Relaxed point defects in In3AlAs4 (P-43m)

Each is one defect in a periodic cell, named by the atoms that it adds and removes. Nearby atoms may have rearranged, and its site needn't be the most stable one. Unless it was free, the lattice is the bulk crystal's, which may come from another functional.

Pt in place of one In atom (Al6As24In17Pt, charge +1), relaxed in r2SCAN+rVV10:
48
Lattice="-5.9717 -5.9717 5.9717 -5.9717 5.9717 5.9717 -5.9717 0 -11.9433" pbc="T T T"
In -8.808 0.142 -8.995
As -7.261 1.651 -7.392
In -8.939 -2.966 -6.073
Al -11.854 -0.041 -6.001
Al -5.951 0.058 -5.926
In -8.966 3.008 -5.885
As -10.658 -4.373 -4.611
As -7.437 -1.419 -4.572
As -13.335 4.573 -4.569
As -13.162 -1.629 -4.525
As -10.515 1.399 -4.515
As -4.563 1.454 -4.468
Pt -11.871 -3.032 -2.988
In -5.983 -2.98 -2.998
In -14.817 -0.134 -3.006
In -9.063 -0.129 -2.959
In -2.989 -0.031 -2.995
In -11.941 3.003 -2.988
In -6.037 2.993 -2.927
As -13.357 1.396 -1.453
As -10.736 -1.576 -1.394
As -16.453 -1.445 -1.42
As -4.542 -1.447 -1.423
As -7.473 1.357 -1.435
As -10.552 4.579 -1.408
In -8.98 -3.004 0.049
Al -5.97 -0.007 -0.005
In -8.967 2.985 -0.019
Al -12.023 -0.01 0.073
As -7.403 -1.418 1.428
As -10.518 1.42 1.417
As -4.529 1.441 1.411
As -7.397 4.514 1.428
As -13.463 -1.363 1.539
In -5.902 -2.978 2.929
In -8.957 0.007 2.996
In -15.074 0.141 3.012
In -5.963 2.963 2.998
As -4.448 -1.361 4.442
As -7.382 -4.525 4.457
As -10.512 -1.424 4.557
As -7.386 1.394 4.585
As -13.392 1.454 4.555
Al -5.993 -5.95 5.886
In -8.929 -3.021 5.926
Al -11.949 -0.001 5.981
In -8.952 2.979 5.988
As -10.439 1.354 7.414

Pt in place of one In atom (Al6As24In17Pt, charge +3), relaxed in r2SCAN+rVV10:
48
Lattice="-5.9717 -5.9717 5.9717 -5.9717 5.9717 5.9717 -5.9717 0 -11.9433" pbc="T T T"
As -7.289 1.565 -7.501
In -8.964 -2.926 -5.994
Al -11.867 0.007 -5.978
Al -5.893 0.034 -5.98
In -8.953 3.041 -5.948
As -7.388 -1.395 -4.584
As -10.494 1.435 -4.537
As -4.553 1.472 -4.517
As -10.646 -4.394 -4.429
As -13.234 -1.551 -4.444
Pt -11.951 -2.964 -2.976
In -8.948 -0.014 -3.02
In -2.988 0.001 -2.989
In -11.941 3.004 -2.984
In -14.934 -0.016 -2.943
In -5.994 2.993 -2.941
As -10.661 -1.547 -1.52
As -16.504 -1.391 -1.377
As -4.543 -1.423 -1.442
As -13.393 1.444 -1.428
As -7.433 1.401 -1.421
As -10.509 4.536 -1.417
In -8.938 -3.038 -0.003
Al -12.024 0.012 0.011
Al -5.975 -0.006 -0.012
Al -0.089 0.033 0.012
In -8.937 2.981 0.023
As -7.417 -1.426 1.399
As -10.504 1.392 1.396
As -4.579 1.441 1.444
As -7.395 4.547 1.448
As -13.399 -1.393 1.474
In -5.943 -2.987 2.934
In -2.952 0.038 2.923
In -11.918 2.993 2.944
In -8.956 -0.018 2.983
In -5.991 2.994 3.028
In -14.967 0.043 3.051
As -7.392 -4.501 4.514
As -4.524 -1.398 4.502
As -13.333 1.442 4.528
As -10.498 -1.422 4.571
As -7.401 1.388 4.572
In -8.971 2.975 5.941
In -8.976 -3.037 5.968
Al -11.942 -0.007 5.986
As -10.474 1.395 7.389
As -7.41 4.53 7.394

Pt in place of one In atom (Al6As24In17Pt, charge -1), relaxed in r2SCAN+rVV10:
48
Lattice="-5.9717 -5.9717 5.9717 -5.9717 5.9717 5.9717 -5.9717 0 -11.9433" pbc="T T T"
In -8.783 0.043 -8.937
As -7.126 1.449 -7.422
Al -11.868 0.063 -6.027
In -8.784 2.942 -6.004
In -9.11 -3.029 -5.924
Al -6.011 -0.078 -5.874
As -10.447 1.465 -4.564
As -10.765 -4.525 -4.504
As -13.059 -1.454 -4.516
As -7.51 -1.481 -4.483
As -4.575 1.414 -4.493
Pt -11.928 -2.993 -2.979
In -14.767 -0.069 -3.037
In -2.977 0 -2.978
In -11.931 2.968 -2.977
In -6.031 -2.998 -2.938
In -9.095 -0.068 -2.912
In -5.984 2.992 -2.924
As -16.357 -1.479 -1.467
As -10.809 -1.455 -1.437
As -4.548 -1.436 -1.424
As -7.428 1.38 -1.411
As -13.413 1.467 -1.386
As -10.531 4.509 -1.365
In -9.106 -2.952 -0.044
Al -5.945 0.004 0.023
In -8.94 2.963 0.028
Al -11.998 0.061 0.08
As -7.426 -1.448 1.396
As -4.439 1.42 1.422
As -7.378 4.533 1.443
As -13.399 -1.386 1.516
As -10.518 1.45 1.488
In -5.931 -2.983 2.943
In -15.082 0.042 2.984
In -8.945 -0.015 2.997
In -5.889 2.975 2.954
As -7.345 -4.561 4.508
As -4.496 -1.384 4.478
As -7.371 1.45 4.504
As -10.467 -1.445 4.599
As -13.454 1.422 4.569
Al -5.916 5.891 5.895
In -8.785 -2.957 6.032
Al -11.952 0.004 5.972
In -8.958 2.961 5.958
As -10.465 1.377 7.402
As -7.367 4.504 7.358

Pt in place of one In atom (Al6As24In17Pt, charge -3), relaxed in r2SCAN+rVV10:
48
Lattice="-5.9717 -5.9717 5.9717 -5.9717 5.9717 5.9717 -5.9717 0 -11.9433" pbc="T T T"
In -8.871 0.023 -8.85
As -7.207 1.516 -7.516
As -10.494 -1.435 -7.364
Al -6.043 -0.008 -5.978
In -8.858 2.873 -6.037
In -9.031 -3.09 -5.893
Al -11.964 -0.025 -5.929
As -7.453 -1.451 -4.519
As -10.489 1.42 -4.542
As -4.54 1.401 -4.548
As -13.355 4.54 -4.531
As -10.669 -4.473 -4.426
As -13.214 -1.522 -4.45
Pt -11.914 -2.955 -2.996
In -6.011 -2.982 -2.961
In -14.835 -0.058 -3.046
In -2.976 0.003 -2.975
In -11.931 2.955 -2.976
In -9.031 -0.061 -2.907
As -10.653 -1.523 -1.504
As -16.411 -1.454 -1.434
As -4.545 -1.43 -1.408
As -13.373 1.42 -1.41
As -7.381 1.422 -1.428
As -10.513 4.544 -1.418
In -9.027 -2.927 -0.045
Al -17.829 -0.018 0.022
Al -11.901 -0.027 -0.019
Al -5.955 0.02 0.041
In -8.954 2.978 -0.004
As -13.37 -1.444 1.412
As -7.398 -1.437 1.442
As -4.47 1.415 1.448
As -7.384 4.538 1.432
As -10.518 1.446 1.458
In -14.986 0.016 2.899
In -11.932 -2.981 2.972
In -5.961 -2.977 3.024
In -8.948 0.013 3
In -5.912 2.988 2.98
As -13.424 1.417 4.544
As -7.376 1.448 4.539
As -7.381 -4.571 4.57
As -10.502 -1.434 4.557
In -8.869 -2.928 6.036
Al -11.947 0.02 5.958
In -8.946 2.979 5.996
As -10.516 1.424 7.421

Pt in place of one In atom (Al6As24In17Pt, charge -2, atomic moments summing to 0.6 μB), relaxed in r2SCAN+rVV10:
48
Lattice="-5.9717 -5.9717 5.9717 -5.9717 5.9717 5.9717 -5.9717 0 -11.9433" pbc="T T T"
In -8.825 0.03 -8.899
As -7.182 1.473 -7.454
As -10.482 -1.407 -7.42
Al -11.921 0.021 -5.981
In -8.824 2.913 -6.014
In -9.069 -3.056 -5.914
Al -6.031 -0.045 -5.918
As -10.47 1.444 -4.553
As -13.342 4.523 -4.562
As -10.707 -4.503 -4.474
As -13.137 -1.486 -4.485
As -7.485 -1.468 -4.494
As -4.558 1.408 -4.519
Pt -11.928 -2.991 -2.981
In -14.798 -0.06 -3.046
In -2.976 0.003 -2.976
In -11.932 2.961 -2.975
In -5.974 2.991 -2.96
In -6.023 -2.992 -2.945
In -9.067 -0.062 -2.907
As -16.38 -1.468 -1.458
As -10.731 -1.487 -1.468
As -4.544 -1.434 -1.417
As -13.392 1.445 -1.397
As -7.406 1.401 -1.418
As -10.526 4.526 -1.387
In -9.07 -2.936 -0.044
Al -17.835 -0.051 -0.032
Al -11.948 0.018 0.033
Al -5.947 0.013 0.03
In -8.948 2.971 0.014
As -7.411 -1.442 1.416
As -4.45 1.418 1.43
As -7.38 4.536 1.437
As -13.384 -1.411 1.47
As -10.519 1.449 1.476
In -15.039 0.028 2.947
In -5.945 -2.98 2.981
In -8.947 -0.002 2.997
In -5.897 2.981 2.962
As -7.36 -4.566 4.538
As -7.373 1.451 4.515
As -10.485 -1.44 4.58
As -13.442 1.418 4.56
In -8.821 -2.939 6.031
Al -11.95 0.014 5.965
In -8.948 2.971 5.974
As -10.488 1.402 7.409

Pt in place of one In atom (Al6As24In17Pt, atomic moments summing to 0.6 μB), relaxed in r2SCAN+rVV10:
48
Lattice="-5.9717 -5.9717 5.9717 -5.9717 5.9717 5.9717 -5.9717 0 -11.9433" pbc="T T T"
In -8.824 0.063 -8.985
As -7.186 1.551 -7.506
In -9.06 -2.992 -5.97
Al -11.868 0.005 -5.983
In -8.845 2.975 -5.998
Al -5.989 0.005 -5.948
As -10.729 -4.527 -4.57
As -10.468 1.456 -4.56
As -13.118 -1.541 -4.455
As -7.484 -1.422 -4.544
As -4.581 1.439 -4.508
Pt -11.748 -2.984 -2.984
In -6.025 -2.961 -2.971
In -14.815 -0.075 -3.01
In -2.996 -0.001 -2.999
In -11.945 2.984 -2.992
In -9.067 -0.054 -2.941
In -6.004 2.993 -2.932
As -16.416 -1.477 -1.464
As -10.772 -1.424 -1.398
As -4.552 -1.427 -1.431
As -7.446 1.39 -1.416
As -13.407 1.458 -1.408
As -10.543 4.531 -1.395
In -9.059 -2.961 -0.022
Al -5.968 0 0.005
In -8.96 2.981 0.015
Al -12.013 0.08 0.095
As -7.427 -1.433 1.406
As -4.496 1.423 1.409
As -7.393 4.53 1.439
As -13.414 -1.383 1.505
As -10.521 1.461 1.481
In -5.936 -2.98 2.939
In -8.961 -0.01 3
In -15.066 0.056 2.986
In -5.937 2.953 2.97
As -7.377 -4.544 4.49
As -4.495 -1.374 4.47
As -13.436 1.444 4.547
As -10.488 -1.442 4.589
As -7.383 1.406 4.551
Al -5.971 5.902 5.871
In -8.846 -2.983 6.01
Al -11.961 0.006 5.97
In -8.974 2.961 5.953
As -10.47 1.375 7.403
As -7.387 4.516 7.352

Pt in place of one In atom (Al6As24In17Pt, charge +2, atomic moments summing to 0.6 μB), relaxed in r2SCAN+rVV10:
48
Lattice="-5.9717 -5.9717 5.9717 -5.9717 5.9717 5.9717 -5.9717 0 -11.9433" pbc="T T T"
In -8.859 0.092 -9.017
As -7.276 1.61 -7.445
In -8.949 -2.947 -6.04
Al -11.857 -0.016 -5.998
Al -5.924 0.044 -5.953
In -8.964 3.027 -5.92
As -7.412 -1.411 -4.58
As -10.652 -4.379 -4.527
As -13.201 -1.587 -4.503
As -10.505 1.416 -4.528
As -4.562 1.463 -4.491
Pt -11.919 -2.99 -2.986
In -14.872 -0.078 -2.986
In -9.005 -0.074 -2.994
In -2.988 -0.018 -2.997
In -11.942 3.005 -2.99
In -6.025 2.994 -2.937
As -10.698 -1.561 -1.455
As -16.477 -1.419 -1.409
As -4.542 -1.434 -1.435
As -13.376 1.418 -1.448
As -7.457 1.378 -1.43
As -10.533 4.559 -1.415
In -8.96 -3.021 0.029
Al -12.026 0.003 0.038
Al -5.972 -0.006 -0.012
In -8.958 2.983 0
As -7.409 -1.419 1.413
As -10.517 1.408 1.405
As -4.549 1.442 1.419
As -7.397 4.529 1.432
As -13.435 -1.376 1.503
In -5.915 -2.98 2.924
In -8.959 -0.002 2.986
In -15.024 0.095 3.03
In -11.939 2.991 2.963
In -5.976 2.976 3.003
As -7.382 -4.512 4.475
As -4.479 -1.377 4.463
As -13.368 1.449 4.543
As -10.508 -1.422 4.557
As -7.391 1.392 4.572
Al -6.023 -5.943 5.924
In -8.953 -3.03 5.931
Al -11.947 -0.005 5.978
In -8.958 2.978 5.959
As -10.453 1.374 7.393
As -7.381 4.553 7.375
